Relaxed crystal structures

NaOH (R3m), relaxed in r2SCAN+rVV10:
{"group": "R3m", "cell": {"a": 3.692, "c": 7.359}, "sites": [["Na", "3a", 0, 0, 0], ["O", "3a", 0, 0, 0.474], ["H", "3a", 0, 0, 0.6047]]}

NaOH·2H2O (P4mm), relaxed in r2SCAN+rVV10:
{"group": "P4mm", "cell": {"a": 4.5, "c": 3.639}, "sites": [["Na", "1a", 0, 0, 0], ["O", "2c", 0.5, 0, 0.2469], ["O", "1b", 0.5, 0.5, 0.608], ["H", "4f", 0.1778, 0.5, 0.4121], ["H", "1b", 0.5, 0.5, -0.128]]}

NaF·3H2O (Imm2), relaxed in r2SCAN+rVV10:
{"group": "Imm2", "cell": {"a": 4.618, "b": 4.866, "c": 7.845}, "sites": [["Na", "2a", 0, 0, 0], ["F", "2a", 0, 0, 0.717], ["O", "2a", 0, 0, 0.3049], ["O", "2b", 0, 0.5, 0.0537], ["O", "2b", 0, 0.5, 0.5703], ["H", "4c", 0.1655, 0, 0.38], ["H", "4c", 0.169, 0.5, 0.1309], ["H", "4d", 0, 0.3376, 0.644]]}

NaOH·3H2O (Cm), relaxed in r2SCAN+rVV10:
{"group": "Cm", "cell": {"a": 8.638, "b": 4.603, "c": 4.985, "beta": 113.95}, "sites": [["Na", "2a", 0, 0, 0], ["O", "2a", 0.6921, 0, 0.5989], ["O", "2a", 0.0294, 0, 0.5187], ["O", "2a", 0.5484, 0, -0.0097], ["O", "2a", 0.295, 0, 0.2544], ["H", "2a", 0.7947, 0, 0.5665], ["H", "4b", 0.1065, 0.175, 0.5603], ["H", "2a", 0.6072, 0, 0.2066], ["H", "2a", 0.6325, 0, 0.9042], ["H", "4b", 0.3658, 0.1648, 0.3466]]}

NaOH·3H2O (Cm), relaxed in r2SCAN+rVV10:
{"group": "Cm", "cell": {"a": 6.857, "b": 6.599, "c": 4.485, "beta": 107.92}, "sites": [["Na", "2a", 0, 0, 0], ["O", "2a", 0.1209, 0, 0.5387], ["O", "2a", 0.5666, 0, 0.3244], ["O", "4b", 0.2667, 0.2551, 0.0468], ["H", "2a", 0.6032, 0, 0.5497], ["H", "4b", 0.1856, 0.1163, 0.6646], ["H", "4b", 0.2046, 0.3393, 0.18], ["H", "4b", 0.3765, 0.166, 0.1841]]}

NaOH·4H2O (Amm2), relaxed in r2SCAN+rVV10:
{"group": "Amm2", "cell": {"a": 4.896, "b": 4.606, "c": 10.921}, "sites": [["Na", "2a", 0, 0, 0], ["O", "2b", 0.5, 0, 0.0052], ["O", "2a", 0, 0, 0.5106], ["O", "2b", 0.5, 0, 0.6122], ["O", "2a", 0, 0, 0.2093], ["O", "2b", 0.5, 0, 0.3361], ["H", "4e", 0.5, 0.1787, 0.0602], ["H", "4c", 0.1636, 0, 0.5644], ["H", "2b", 0.5, 0, 0.7002], ["H", "4c", 0.16, 0, 0.2621], ["H", "4e", 0.5, 0.1661, 0.3909]]}

NaOH·4H2O (Pm), relaxed in r2SCAN+rVV10:
{"group": "Pm", "cell": {"a": 4.686, "b": 4.921, "c": 5.399, "beta": 106.58}, "sites": [["Na", "1a", 0, 0, 0], ["O", "1a", 0.0994, 0, 0.4642], ["O", "1a", 0.5105, 0, 0.0407], ["O", "1b", 0.0155, 0.5, 0.0353], ["O", "1b", 0.3221, 0.5, 0.6807], ["O", "1b", 0.5982, 0.5, 0.2476], ["H", "1b", 0.1806, 0.5, 0.7841], ["H", "1b", 0.2252, 0.5, 0.1512], ["H", "1b", 0.5117, 0.5, 0.8125], ["H", "1b", 0.6584, 0.5, 0.4332], ["H", "1b", 0.869, 0.5, 0.1459], ["H", "2c", 0.2157, 0.158, 0.543], ["H", "2c", 0.5575, 0.1634, 0.1529]]}
